Relaxed structures: amorphous SiO2/HfO2 with an oxide layer of 75% Li and 25% Ti

Each slab has the added oxide between SiO2 below and HfO2 above. Learned potentials melted, quenched and relaxed it. DFT then relaxed only its middle, for up to 12 steps.

A slab (Hf24Li6O103Si24Ti2), relaxed in r2SCAN:
159
Lattice="10.5 0 0 0 10.5 0 0 0 28" pbc="T T F"
O 6.786 10.088 5.334
O 9.535 0.22 5.539
O 4.285 0.281 5.527
O 1.712 0.873 5.462
O 4.627 8.132 5.593
O 4.343 5.45 5.841
O 7.779 2.079 5.893
O 3.583 2.873 5.886
O 2.183 6.984 5.909
Si 5.308 9.598 5.944
Si 8.001 0.454 6.072
Si 3.167 1.306 6.095
O 9.868 6.897 6.218
Si 0.483 0.132 6.274
Si 3.774 6.914 6.305
O 8.024 4.979 6.485
O 0.832 9.074 6.547
Si 4.42 4.039 6.668
Si 0.841 7.464 6.696
Si 7.532 3.424 6.817
O 5.934 3.531 6.875
Si 8.569 6.41 7.107
O 7.524 7.674 7.349
O 5.565 9.463 7.541
O 7.997 10.326 7.601
O 0.487 0.898 7.721
O 3.092 1.121 7.7
O 3.866 6.94 7.949
Si 7.041 9.083 8.103
O 8.294 2.97 8.168
O 3.903 4.361 8.183
O 1.005 6.893 8.22
O 9.058 6.115 8.618
Si 1.804 0.98 8.665
Si 3.947 5.738 9.056
Si 10.355 6.706 9.386
O 1.808 10.11 9.643
O 7.243 8.952 9.674
O 2.081 2.143 9.782
Si 8.133 3.171 9.765
O 9.879 8.18 9.945
O 7.327 4.565 10.101
O 2.666 5.896 10.064
O 4.943 6.41 10.178
O 7.316 1.934 10.397
O 9.608 3.257 10.434
O 4.712 1.729 10.466
O 0.16 5.651 10.588
Si 8.434 8.465 10.665
Si 3.19 1.956 10.989
Si 3.606 6.817 11.125
O 7.984 7.032 11.237
O 3.197 8.38 11.165
Si 2.179 9.697 11.198
Si 6.056 1.748 11.403
Si 7.487 5.507 11.425
Si 10.051 4.407 11.501
Li 2.081 4.788 11.464
O 2.844 0.568 11.805
O 3.134 3.273 11.921
O 8.508 9.52 11.877
O 6.239 0.361 12.221
O 8.71 4.854 12.294
O 6.173 5.649 12.279
O 1.04 9.331 12.293
O 5.906 3.008 12.41
O 0.68 3.925 12.515
O 3.534 5.953 12.464
Ti 4.843 4.433 12.907
Si 7.36 9.977 13.011
O 0.022 7.083 13.293
Li 8.652 7.641 13.426
Li 5.892 7.058 13.607
Si 0.585 8.516 13.664
O 6.897 8.605 13.691
Ti 1.943 3.294 13.876
O 8.085 0.497 14.097
O 3.769 3.507 14.238
O 5.261 5.455 14.432
O 9.763 9.155 14.451
Li 0.241 5.876 14.592
O 1.633 1.836 14.802
O 1.75 8.672 14.798
Li 2.528 10.486 14.881
O 1.704 4.771 14.983
Si 8.989 10.323 15.276
Hf 3.807 4.979 15.64
O 10.034 0.595 16.243
O 7.996 9.816 16.489
O 5.084 3.867 16.648
O 0.188 6.694 16.635
O 5.111 9.861 16.587
O 2.758 6.541 16.719
O 0.068 3.373 16.84
O 5.312 6.749 16.763
O 7.851 6.785 16.818
O 2.32 10.341 16.822
O 2.634 3.404 16.923
O 7.747 3.477 16.894
Hf 1.512 8.344 16.873
Hf 1.287 1.696 17.033
Hf 6.431 8.49 17.143
Li 6.633 1.87 17.242
Hf 1.208 5.002 17.273
Hf 6.646 5.107 17.276
O 10.386 8.752 18.044
Hf 3.991 10.335 18.203
O 5.079 1.547 18.263
Hf 9.131 3.277 18.312
Hf 9.246 6.911 18.256
Hf 9.125 10.431 18.291
Hf 4.056 3.233 18.399
Hf 4.037 6.781 18.435
O 10.426 1.496 18.55
O 10.285 5.134 18.641
O 2.6 8.427 18.618
O 7.881 1.511 18.724
O 2.59 1.599 18.738
O 5.16 8.532 18.715
O 2.567 5.13 18.829
O 5.183 5.074 18.772
O 7.866 8.613 18.758
O 7.865 5.134 18.851
O 3.743 3.327 20.449
O 8.994 3.323 20.445
O 3.744 6.826 20.447
O 8.993 6.822 20.446
O 3.743 10.324 20.448
O 8.993 10.322 20.446
O 1.215 3.323 20.644
O 6.466 3.322 20.643
O 1.216 6.825 20.642
O 6.464 6.823 20.641
O 1.215 10.325 20.643
O 6.464 10.323 20.641
Hf 2.328 1.574 20.932
Hf 7.578 1.573 20.928
Hf 2.328 5.076 20.932
Hf 7.579 5.073 20.928
Hf 2.329 8.575 20.931
Hf 7.578 8.574 20.928
Hf 4.993 3.323 22.033
Hf 10.241 3.322 22.032
Hf 4.992 6.822 22.032
Hf 10.24 6.822 22.031
Hf 4.992 10.322 22.032
Hf 10.242 10.322 22.032
O 3.694 1.576 22.406
O 8.943 1.576 22.403
O 3.694 5.08 22.407
O 8.944 5.075 22.404
O 3.695 8.576 22.407
O 8.944 8.574 22.403
O 0.886 1.572 22.456
O 6.136 1.573 22.454
O 0.885 5.073 22.454
O 6.136 5.072 22.453
O 0.886 8.573 22.455
O 6.137 8.572 22.451

A slab (Hf24Li6O103Si24Ti2), relaxed in r2SCAN:
159
Lattice="10.5 0 0 0 10.5 0 0 0 28" pbc="T T F"
O 7.376 3.233 5.194
O 6.539 0.26 5.602
Si 7.037 1.801 5.979
O 9.09 5.178 6.094
O 6.461 5.6 6.148
Si 7.638 4.477 6.235
O 8.537 1.467 6.507
O 4.227 7.091 6.608
O 10.352 9.984 6.563
O 5.668 2.308 6.719
O 6.605 8.215 6.666
O 0.634 2.072 6.787
O 10.481 7.232 6.822
Si 6.073 9.755 6.818
Si 5.798 6.813 6.977
O 4.453 9.65 6.955
Si 9.944 0.983 7.093
O 2.06 8.692 7.089
O 3.15 3.108 7.184
O 0.946 4.693 7.196
Si 10.15 5.696 7.219
Si 0.469 8.68 7.339
Si 3.575 8.362 7.425
Si 1.544 3.213 7.525
O 7.687 3.846 7.733
Si 4.573 2.698 7.845
O 6.627 10.364 8.234
O 5.784 6.479 8.584
O 9.738 0.863 8.694
O 9.519 5.755 8.713
O 4.537 1.378 8.801
O 5.279 3.87 8.759
O 0.088 8.867 8.921
O 3.736 7.984 9.014
O 1.504 2.949 9.113
Si 6.876 3.673 9.117
Si 5.978 0.838 9.366
O 6.948 2.124 9.664
Si 4.615 6.795 9.695
Si 0.157 10.346 9.664
O 1.702 0.473 9.789
O 3.617 5.536 10.055
O 7.534 4.658 10.198
Si 8.969 5.482 10.221
Si 1.981 1.998 10.302
O 5.588 10.494 10.669
O 3.353 2.79 10.788
O 9.987 4.482 10.99
O 8.755 6.834 11.046
O 5.348 7.373 10.988
Si 3.429 4.394 11.217
O 10.206 10.167 11.188
O 0.923 2.269 11.496
O 1.935 4.668 11.94
Si 0.548 3.777 11.951
Si 5.132 0.1 12.226
O 4.662 4.63 12.234
Li 6.312 3.317 12.434
Si 8.526 7.328 12.618
Si 5.581 7.618 12.572
O 8.447 8.978 12.586
Si 9.537 10.152 12.663
O 3.588 0.151 12.786
O 5.641 1.52 12.806
O 8.986 1.157 12.921
O 5.685 9.215 12.892
O 6.977 6.913 13.007
O 10.436 3.494 13.446
O 4.267 7.101 13.376
O 9.652 6.765 13.566
Li 0.933 6.509 13.693
O 7.726 3.24 13.797
Si 9.141 2.501 13.87
Ti 4.054 5.243 14.014
Li 3.355 8.789 14.012
O 10.476 9.774 13.953
Ti 3.868 1.621 14.097
O 3.51 3.378 14.059
Li 6.719 1.606 14.309
Li 1.692 3.363 14.708
O 2.346 5.642 14.716
O 2.292 1.282 15.022
Li 7.052 4.346 15.148
O 5.412 5.389 15.148
O 1.776 8.259 15.111
O 5.168 1.431 15.33
O 9.491 1.954 15.341
Si 0.405 9.084 15.34
O 10.021 8.079 16.27
Hf 2.215 6.624 16.486
O 3.99 7.732 16.608
O 0.459 10.245 16.572
O 7.227 2.501 16.834
O 7.461 5.19 16.825
O 7.244 7.701 16.823
O 0.332 5.544 16.95
O 7.312 0.035 17.005
Hf 2.138 1.055 16.974
Hf 5.565 6.47 17.02
O 3.859 10.37 16.996
O 3.683 5.334 17.065
Hf 8.937 1.385 17.161
Hf 8.961 6.566 17.17
Hf 5.518 1.263 17.312
O 0.721 2.425 17.43
O 3.546 2.403 17.416
O 1.889 7.895 18.168
Hf 3.778 8.957 18.348
Hf 7.304 3.86 18.39
Hf 0.239 4.079 18.414
Hf 0.243 9.11 18.427
Hf 7.237 9.059 18.385
Hf 3.908 3.997 18.49
O 9.027 2.785 18.592
O 5.514 7.904 18.615
O 5.613 2.74 18.731
O 9.063 7.918 18.677
O 5.621 5.258 18.78
O 1.947 10.422 18.845
O 9.19 10.495 18.795
O 9.024 5.277 18.87
O 5.555 10.405 18.908
O 2.044 4.8 18.97
O 0.302 4.014 20.546
O 3.796 4.015 20.545
O 7.299 4.02 20.54
O 0.297 9.266 20.543
O 3.805 9.267 20.541
O 7.296 9.268 20.544
O 0.298 1.29 20.743
O 3.802 1.291 20.737
O 7.3 1.296 20.728
O 0.302 6.54 20.739
O 3.799 6.542 20.735
O 7.299 6.543 20.736
Hf 2.049 0.178 21.026
Hf 5.552 0.175 21.026
Hf 9.047 0.178 21.027
Hf 2.05 5.425 21.031
Hf 5.548 5.427 21.026
Hf 9.049 5.429 21.026
Hf 0.299 2.763 22.131
Hf 3.801 2.76 22.128
Hf 7.299 2.762 22.122
Hf 0.3 8.012 22.126
Hf 3.801 8.012 22.126
Hf 7.298 8.012 22.127
O 2.049 4.053 22.505
O 5.548 4.052 22.496
O 9.048 4.055 22.498
O 2.05 9.305 22.495
O 5.549 9.304 22.502
O 9.044 9.305 22.499
O 2.051 1.613 22.554
O 5.554 1.611 22.551
O 9.045 1.614 22.553
O 2.051 6.864 22.554
O 5.548 6.861 22.553
O 9.049 6.863 22.552

A slab (Hf24Li6O103Si24Ti2), relaxed in r2SCAN:
159
Lattice="10.5 0 0 0 10.5 0 0 0 28" pbc="T T F"
O 6.931 1.698 5.306
O 6.355 4.455 5.536
O 7.755 9.486 5.53
O 8.863 3.273 5.655
O 6.727 7.056 5.805
O 9.401 7.14 5.893
Si 7.271 3.165 5.95
Si 6.895 0.259 6.108
O 0.881 2.665 6.143
O 5.298 10.439 6.11
O 4.234 6.1 6.22
Si 8.002 7.991 6.192
Si 5.842 5.8 6.351
O 1.516 6.285 6.359
O 3.029 1.208 6.728
Si 10.006 3.238 6.792
O 3.01 3.944 6.75
Si 2.876 5.554 6.944
Si 10.464 6.344 6.899
Si 2.219 2.569 7.062
O 10.113 4.796 7.238
Si 4.367 0.51 7.313
O 7.133 3.147 7.563
O 7.339 0.576 7.666
O 8.03 8.326 7.777
O 6.109 5.636 7.938
O 9.803 2.257 8.111
O 5.075 1.674 8.216
O 10.271 7.116 8.323
O 4.183 9.731 8.275
Si 6.678 1.872 8.433
O 2.779 5.827 8.543
O 1.797 2.549 8.642
Si 8.895 7.682 8.981
Si 0.386 2.784 9.343
Si 6.196 6.372 9.387
O 5.283 7.724 9.576
O 7.83 6.618 9.701
Si 4.163 8.946 9.68
O 0.691 4.379 9.786
O 7.214 1.799 9.926
Si 2.181 5.103 9.918
O 2.631 8.41 9.926
O 9.234 8.876 9.976
O 5.703 5.259 10.429
O 3.318 4.086 10.457
O 0.243 1.899 10.642
O 4.418 9.925 10.965
O 2.112 6.203 11.119
Si 4.731 4.224 11.227
O 5.305 2.723 11.337
Si 2.002 7.804 11.308
Si 6.884 2.349 11.412
Li 8.541 5.316 11.467
Si 9.623 8.964 11.539
O 7.778 3.664 11.678
O 0.449 8.032 11.655
O 2.114 0.491 12.015
Si 0.601 1.101 12.027
O 10.018 10.417 12.005
Si 3.471 10.094 12.33
O 8.335 8.484 12.356
O 2.942 8.469 12.498
O 7.375 1.45 12.659
O 4.727 4.851 12.709
O 9.786 4.654 12.756
Li 4.771 6.919 13.07
O 0.142 2.04 13.241
Hf 8.8 2.946 13.344
O 2.422 4.149 13.452
O 4.269 0.162 13.572
O 6.407 7.247 13.679
Li 6.255 0.263 13.814
Ti 0.735 4.728 13.824
Si 7.711 8.104 13.823
Si 3.813 4.705 14.085
O 0.972 6.502 14.278
O 8.916 7.212 14.476
Li 3.614 1.651 14.706
O 3.967 6.188 14.659
O 7.492 9.386 14.824
O 7.799 3.354 14.918
Li 2.584 7.336 14.938
Si 10.405 7.483 14.992
O 0.599 8.93 15.022
O 4.277 3.587 15.166
O 0.143 3.968 15.272
Li 5.823 6.432 15.297
O 10.299 7.185 16.604
O 5.734 10.432 16.727
O 2.467 2.467 16.836
O 2.601 7.772 16.844
O 5.794 7.863 16.791
O 2.55 10.302 16.783
O 9.483 2.259 16.929
Hf 7.699 3.568 16.865
O 2.386 4.886 16.852
Hf 7.421 9.242 16.884
O 5.785 2.743 16.999
O 6.711 5.331 16.992
Ti 3.928 3.675 17.079
Hf 0.854 9.113 17.076
O 9.381 9.781 17.061
Hf 0.598 3.781 17.252
Hf 4.166 9.173 17.3
O 9.223 4.773 17.552
O 4.322 5.239 18.266
Hf 2.535 6.344 18.305
Hf 5.931 6.521 18.309
Hf 9.386 0.977 18.393
Hf 2.43 1.179 18.4
Hf 5.867 1.297 18.378
Hf 9.677 6.496 18.4
O 7.515 0.025 18.49
O 0.733 0.046 18.562
O 7.803 7.594 18.584
O 0.817 5.301 18.698
O 4.182 0.03 18.765
O 7.662 2.547 18.812
O 4.089 2.595 18.812
O 0.767 7.854 18.821
O 0.759 2.534 18.87
O 4.221 7.784 18.851
O 2.472 1.399 20.494
O 5.974 1.4 20.493
O 9.47 1.393 20.491
O 2.466 6.648 20.491
O 9.475 6.643 20.489
O 5.973 6.65 20.489
O 2.473 3.924 20.682
O 5.972 3.926 20.68
O 9.472 3.919 20.685
O 2.472 9.174 20.683
O 5.972 9.176 20.68
O 9.473 9.171 20.682
Hf 0.722 2.806 20.974
Hf 4.222 2.809 20.974
Hf 7.721 2.806 20.975
Hf 0.721 8.054 20.975
Hf 4.22 8.06 20.972
Hf 7.721 8.058 20.97
Hf 2.472 0.141 22.075
Hf 5.973 0.142 22.074
Hf 9.472 0.14 22.074
Hf 2.471 5.392 22.073
Hf 5.972 5.393 22.07
Hf 9.472 5.391 22.074
O 0.72 1.431 22.446
O 4.222 1.434 22.445
O 7.722 1.433 22.45
O 4.22 6.684 22.441
O 7.721 6.685 22.441
O 0.723 4.241 22.5
O 4.223 4.243 22.5
O 7.719 4.244 22.5
O 0.719 6.682 22.45
O 0.722 9.49 22.502
O 4.223 9.492 22.501
O 7.721 9.492 22.497

A slab (Hf24Li6O103Si24Ti2), relaxed in r2SCAN:
159
Lattice="10.5 0 0 0 10.5 0 0 0 28" pbc="T T F"
O 0.493 5.216 5.244
O 2.573 7.153 5.432
O 10.473 7.84 5.687
O 10.097 2.412 5.847
Si 1.056 6.641 5.869
O 5.292 7.533 5.951
O 3.752 9.564 5.984
O 7.954 8.522 6.097
Si 0.107 3.94 6.236
O 7.368 5.939 6.312
Si 3.743 7.962 6.284
O 5.491 1.182 6.45
Si 6.806 7.455 6.567
Si 9.496 8.738 6.639
O 10.063 10.273 6.574
O 2.925 1.389 6.723
Si 4.159 0.345 6.876
O 1.523 3.655 6.94
O 8.011 1.134 6.984
Si 9.605 1.288 6.956
O 6.892 3.44 7.104
O 9.396 4.462 7.174
Si 7.82 4.749 7.337
Si 6.64 1.864 7.381
O 1.114 6.364 7.461
Si 2.595 2.684 7.613
O 3.295 7.754 7.848
O 3.906 3.559 7.933
O 6.683 7.696 8.179
O 9.544 8.254 8.2
O 10.08 1.79 8.45
O 5.128 5.672 8.401
O 4.412 10.347 8.412
Si 2.109 6.927 8.593
O 6.284 1.548 8.947
O 7.615 5.301 8.855
O 2.072 2.208 9.05
O 0.977 10.185 8.955
Si 4.027 4.717 9.054
Si 6.416 6.373 9.063
O 2.68 5.575 9.259
Si 0.113 8.839 9.326
Si 0.767 1.242 9.416
Si 5.397 0.356 9.642
O 1.243 7.741 9.657
Li 8.962 4.726 10.172
O 6.476 9.8 10.276
O 6.219 6.873 10.525
O 4.564 4.46 10.581
O 9.735 9.15 10.619
O 4.5 0.853 10.903
O 0.137 1.148 10.933
O 10.364 4.2 11.262
O 8.296 5.771 11.713
Si 9.856 10.366 11.689
Si 7 9.632 11.831
Si 6.982 6.661 11.944
O 8.288 0.135 12.062
Si 4.486 5.068 12.134
O 7.441 8.155 12.335
O 3.212 6.043 12.353
Si 4.345 0.288 12.456
Ti 9.87 5.174 12.574
O 2.939 9.986 12.559
O 5.808 5.874 12.716
O 5.7 9.929 12.738
Li 0.346 2.776 12.814
O 0.259 9.922 12.924
O 0.615 6.485 13.037
O 4.438 3.796 13.086
O 1.729 4.174 13.4
Si 2.03 5.786 13.486
O 4.389 1.38 13.628
O 1.624 1.493 13.586
Si 1.699 10.361 13.613
O 9.434 3.875 13.804
Ti 2.976 2.813 13.859
Li 5.839 2.842 13.948
O 2.4 6.364 14.921
Li 1.039 7.819 14.998
O 1.868 9.575 14.977
O 7.292 2.898 15.05
Si 8.419 4.07 15.088
O 7.903 5.609 15.124
Li 4.659 0.936 15.535
O 3.228 2.928 15.518
Li 4.268 6.755 15.533
O 9.15 3.75 16.512
O 4.057 5.167 16.694
O 6.066 0.776 16.832
O 6.092 7.881 16.826
O 8.632 7.973 16.837
O 3.399 0.706 16.856
O 8.601 0.708 16.907
O 0.893 7.766 16.89
O 3.418 7.892 16.863
O 0.883 0.831 16.974
O 1.258 4.292 17.021
Hf 7.384 6.267 17.03
Hf 2.148 2.421 17.22
Hf 7.444 2.445 17.212
O 6.574 4.346 17.201
Hf 2.295 6.106 17.242
Hf 2.169 9.553 17.185
Hf 7.462 9.571 17.339
O 8.927 5.932 18.298
Hf 4.76 0.834 18.446
O 3.696 2.718 18.433
Hf 10.151 4.256 18.37
Hf 4.905 4.486 18.375
Hf 10.033 7.779 18.393
Hf 9.991 0.795 18.453
Hf 4.731 7.847 18.464
O 8.893 2.579 18.674
O 3.603 9.59 18.719
O 6.166 6.221 18.845
O 0.89 9.528 18.831
O 8.862 9.536 18.788
O 6.164 2.449 18.865
O 0.916 2.538 18.902
O 0.873 6.072 18.871
O 3.56 6.157 18.867
O 6.144 9.593 18.882
O 10.256 0.827 20.549
O 10.257 4.328 20.546
O 10.254 7.827 20.547
O 5.005 0.83 20.554
O 5.005 4.334 20.556
O 5.005 7.83 20.556
O 7.535 0.826 20.74
O 2.287 4.325 20.75
O 7.536 4.326 20.741
O 7.532 7.824 20.748
O 2.285 0.826 20.753
O 2.286 7.828 20.751
Hf 1.173 2.576 21.035
Hf 6.42 2.576 21.031
Hf 1.173 6.076 21.032
Hf 6.418 6.074 21.039
Hf 1.172 9.575 21.035
Hf 6.42 9.576 21.034
Hf 3.759 0.826 22.141
Hf 9.006 0.824 22.132
Hf 3.758 4.326 22.142
Hf 9.008 4.324 22.131
Hf 3.758 7.826 22.143
Hf 9.009 7.823 22.133
O 5.055 2.579 22.508
O 10.304 2.579 22.506
O 5.055 6.077 22.518
O 10.304 6.074 22.503
O 5.057 9.579 22.512
O 10.305 9.572 22.506
O 2.613 2.576 22.567
O 7.862 2.574 22.555
O 2.612 6.077 22.562
O 7.863 6.072 22.561
O 2.614 9.577 22.566
O 7.864 9.577 22.555

A slab (Hf24Li6O103Si24Ti2), relaxed in r2SCAN:
159
Lattice="10.5 0 0 0 10.5 0 0 0 28" pbc="T T F"
O 1.396 0.926 5.388
O 4.021 1.155 5.43
O 2.792 8.955 5.435
O 6.609 2.054 5.584
O 0.823 3.657 5.694
Si 2.76 0.124 5.849
O 9.337 1.757 5.836
O 4.261 6.503 5.885
O 4.731 3.863 5.959
Si 0.438 2.083 6.078
Si 5.057 2.26 6.116
O 1.676 6.366 6.283
Si 2.963 7.455 6.266
O 9.622 5.495 6.495
Si 7.914 2.068 6.589
Si 0.707 5.04 6.632
Si 5.08 5.308 6.684
O 6.716 5.609 6.696
O 8.079 3.522 7.293
Si 8.201 5.135 7.265
O 2.84 0.066 7.468
O 0.707 1.94 7.66
O 5.08 1.998 7.729
O 3.342 8.028 7.743
O 7.493 1.018 7.779
O 5.368 9.921 8.043
O 1.086 4.467 8.144
O 4.499 5.243 8.213
Si 3.788 9.513 8.236
Si 6.01 0.874 8.458
O 8.447 5.785 8.722
Si 0.792 3.009 8.863
O 5.361 7.436 9.468
Si 4.577 5.991 9.633
O 9.386 7.94 9.607
O 9.864 3.244 9.741
O 6.213 1.46 9.948
Li 8.599 1.504 9.853
O 1.78 2.347 9.903
O 3.627 9.68 9.892
Si 8.684 6.555 10.085
O 3.075 6.178 10.204
O 9.668 0.091 10.355
O 7.315 9.328 10.386
O 5.481 5.077 10.594
Si 6.318 8.057 10.633
Si 8.993 9.197 10.598
Li 0.834 0.901 10.765
O 7.354 6.875 10.963
Si 10.138 4.12 11.115
O 9.459 5.558 11.062
O 1.196 4.495 11.27
Si 5.876 1.745 11.526
Si 2.158 5.82 11.499
Si 4.1 9.707 11.464
Li 2.431 2.706 11.572
O 1.264 7.149 11.776
O 5.231 8.525 11.788
O 4.825 0.593 11.899
O 5.16 3.115 12.028
O 9.323 8.437 12.025
Si 5.846 4.671 12.128
O 7.372 1.662 12.186
O 9.678 3.163 12.361
O 7.392 4.219 12.407
O 2.895 9.53 12.479
O 1.416 1.203 12.615
O 3.115 5.18 12.606
Si 0.134 7.803 12.763
Si 8.151 2.912 12.963
O 5.678 5.941 13.086
Si 1.743 10.318 13.362
O 0.662 9.109 13.539
Li 0.665 2.681 13.838
O 10.308 6.588 13.77
Hf 5.331 7.517 14.352
O 8.246 2.491 14.495
Ti 3.269 5.085 14.478
O 3.54 6.951 14.58
O 4.674 4.039 14.789
O 1.722 4.088 14.786
O 2.06 0.117 14.905
O 5.199 9.431 14.897
Li 6.469 0.608 15.135
O 8.674 4.993 15.105
Si 9.582 6.316 15.194
Li 3.382 1.362 15.333
O 8.873 7.729 15.591
Ti 8.211 3.49 16.17
O 5.97 7.247 16.22
O 6.404 2.27 16.292
O 0.165 5.9 16.392
O 10.161 3.135 16.544
O 10.256 0.259 16.583
O 3.168 2.758 16.633
O 3.297 5.29 16.625
O 3.556 0.185 16.814
Hf 5.028 3.823 16.817
Hf 1.473 4.095 16.82
O 6.872 4.721 16.846
Hf 1.659 9.703 16.754
O 6.953 10.141 16.755
Hf 5.009 9.174 17.003
Hf 8.838 9.264 16.98
O 3.021 8.209 17.102
O 0.244 8.414 17.527
O 8.33 2.554 17.973
Hf 6.741 1.268 18.126
Hf 10.163 1.627 18.11
Hf 6.782 6.412 18.065
Hf 3.456 6.574 18.185
O 8.313 7.805 18.236
Hf 3.263 1.543 18.266
Hf 10.133 6.632 18.258
O 5.061 2.527 18.433
O 1.429 2.683 18.382
O 5.16 7.741 18.483
O 1.606 0.118 18.563
O 5.021 5.22 18.565
O 1.521 5.563 18.569
O 8.634 0.101 18.66
O 8.611 5.366 18.651
O 5.139 10.468 18.675
O 3.317 1.228 20.298
O 6.807 1.229 20.299
O 10.307 1.228 20.296
O 3.315 6.477 20.297
O 6.809 6.479 20.297
O 10.312 6.479 20.296
O 3.314 3.947 20.487
O 6.816 3.949 20.489
O 10.312 3.948 20.485
O 3.311 9.199 20.496
O 6.806 9.198 20.498
O 10.307 9.2 20.499
Hf 1.563 5.062 20.774
Hf 5.064 5.065 20.774
Hf 8.563 5.063 20.775
Hf 1.559 10.31 20.78
Hf 5.059 10.315 20.785
Hf 8.556 10.312 20.782
Hf 3.311 2.476 21.881
Hf 6.811 2.477 21.883
Hf 10.31 2.476 21.879
Hf 3.31 7.723 21.885
Hf 6.806 7.723 21.886
Hf 10.308 7.722 21.886
O 1.56 1.177 22.252
O 5.06 1.18 22.262
O 8.557 1.177 22.255
O 1.56 3.618 22.299
O 5.062 3.623 22.3
O 8.564 3.621 22.305
O 1.559 6.423 22.252
O 5.06 6.425 22.256
O 8.56 6.425 22.254
O 1.559 8.866 22.308
O 5.056 8.87 22.314
O 8.555 8.867 22.31

A slab (Hf24Li6O103Si24Ti2), relaxed in r2SCAN:
159
Lattice="10.5 0 0 0 10.5 0 0 0 27" pbc="T T F"
O 1.267 0.123 5.101
O 0.49 7.967 5.205
O 6.557 0.323 5.295
O 2.345 2.781 5.273
O 9.202 10.196 5.342
O 3.813 0.568 5.413
O 9.549 5.747 5.594
Si 2.338 1.19 5.73
O 5.148 8.707 5.702
Si 0.176 9.542 5.673
O 1.743 5.409 5.758
O 7.135 4.186 5.919
O 4.388 4.452 5.986
Si 0.481 6.482 5.991
O 7.004 6.656 6.015
Si 5.132 10.328 5.958
Si 2.765 4.144 6.128
Si 7.849 10.387 6.226
Si 8.097 5.47 6.295
Si 6.256 7.944 6.633
Si 5.749 4.013 6.809
O 7.51 8.94 6.897
O 1.971 1.234 7.314
O 0.181 9.492 7.287
O 5.652 2.505 7.363
O 7.8 0.941 7.488
O 5.297 0.058 7.584
O 0.517 6.892 7.565
O 2.685 3.723 7.698
O 8.501 5.274 7.87
O 5.387 7.601 7.964
Si 6.307 1.23 8.135
O 5.978 4.854 8.2
Si 2.272 2.344 8.444
Si 0.326 8.301 8.355
Si 7.341 5.214 9.012
O 1.81 8.725 9.027
O 0.926 2.346 9.373
Si 5.861 7.667 9.507
O 3.464 2.231 9.559
O 9.894 8.008 9.575
O 5.956 1.367 9.696
O 7.16 6.68 9.672
O 6.427 9.094 10.014
O 3.799 10.195 9.962
Si 4.447 1.143 10.303
O 7.703 4.27 10.274
Si 2.374 9.494 10.314
Li 0.726 6.542 10.401
O 4.702 7.145 10.449
Li 2.718 4.002 10.685
O 2.433 5.787 10.669
Li 8.871 7.294 10.816
O 1.426 0.205 10.883
Si 0.753 1.687 10.872
Si 3.374 6.864 11.332
O 9.764 1.577 11.43
O 2.622 8.361 11.486
O 7.572 0.316 11.608
Si 6.756 9.438 11.568
O 1.506 2.849 11.761
Si 7.202 4.254 11.84
O 4.495 1.414 11.875
O 5.583 4.226 11.885
O 10.355 6.276 12.017
O 7.671 8.184 12.093
Si 8.46 1.399 12.4
O 5.412 9.555 12.436
O 7.859 2.933 12.517
O 7.632 5.61 12.661
O 3.886 6.407 12.824
Si 4.707 0.378 13.164
Ti 4.585 4.774 13.328
Si 7.667 7.106 13.344
Si 1.72 3.063 13.38
Li 2.667 8.835 13.395
O 3.263 3.545 13.471
Ti 0.155 6.31 13.695
O 8.738 0.894 13.903
O 3.357 10.484 13.862
O 1.216 1.676 14.038
O 5.88 0.999 14.111
O 0.88 4.327 14.066
O 9.076 7.333 14.102
O 1.367 7.597 14.146
O 6.488 7.527 14.345
Li 9.371 9.561 14.392
Li 9.565 2.489 14.601
O 5.645 4.675 14.742
Hf 6.956 0.873 15.726
O 0.232 9.649 15.746
Hf 1.513 0.869 15.88
O 8.113 2.681 15.931
O 0.048 6.015 15.902
O 8.122 9.589 15.905
O 0.197 2.619 16.089
O 2.723 2.637 16.122
O 2.637 6.039 16.101
Hf 1.373 7.866 16.174
O 2.682 9.521 16.185
Hf 1.274 4.351 16.323
O 7.657 6.021 16.27
Hf 6.78 8.019 16.258
Hf 6.693 4.144 16.372
O 5.681 9.903 16.534
O 5.682 2.23 16.64
O 5.07 7.557 17.203
O 5.092 4.524 17.536
Hf 9.223 6.1 17.542
Hf 9.448 9.678 17.501
O 0.164 0.799 17.628
Hf 9.39 2.529 17.642
Hf 4.003 2.681 17.61
O 10.405 7.853 17.607
Hf 4.038 9.45 17.591
Hf 3.817 6.068 17.671
O 10.377 4.393 17.804
O 8.077 0.841 17.932
O 3.246 0.814 18.004
O 7.93 4.231 18.05
O 2.603 4.308 18.032
O 2.671 7.821 18.038
O 7.943 7.91 17.989
O 0.955 2.576 19.638
O 6.201 2.582 19.643
O 0.946 6.08 19.642
O 6.198 6.076 19.628
O 0.948 9.57 19.644
O 6.201 9.571 19.637
O 3.479 2.574 19.837
O 8.727 2.578 19.832
O 3.472 6.075 19.83
O 8.726 6.078 19.841
O 3.476 9.574 19.831
O 8.727 9.579 19.845
Hf 2.364 0.824 20.123
Hf 7.614 0.828 20.127
Hf 2.362 4.325 20.121
Hf 7.611 4.328 20.122
Hf 2.358 7.825 20.125
Hf 7.613 7.827 20.122
Hf 4.947 2.575 21.226
Hf 10.198 2.578 21.221
Hf 4.949 6.075 21.213
Hf 10.197 6.077 21.229
Hf 4.947 9.572 21.219
Hf 10.199 9.576 21.231
O 0.992 0.827 21.594
O 3.801 0.823 21.65
O 6.24 0.825 21.595
O 0.991 4.328 21.594
O 3.8 4.326 21.647
O 6.241 4.332 21.594
O 0.991 7.827 21.604
O 3.8 7.825 21.646
O 6.24 7.822 21.59
O 9.052 0.834 21.655
O 9.05 4.325 21.651
O 9.049 7.828 21.656
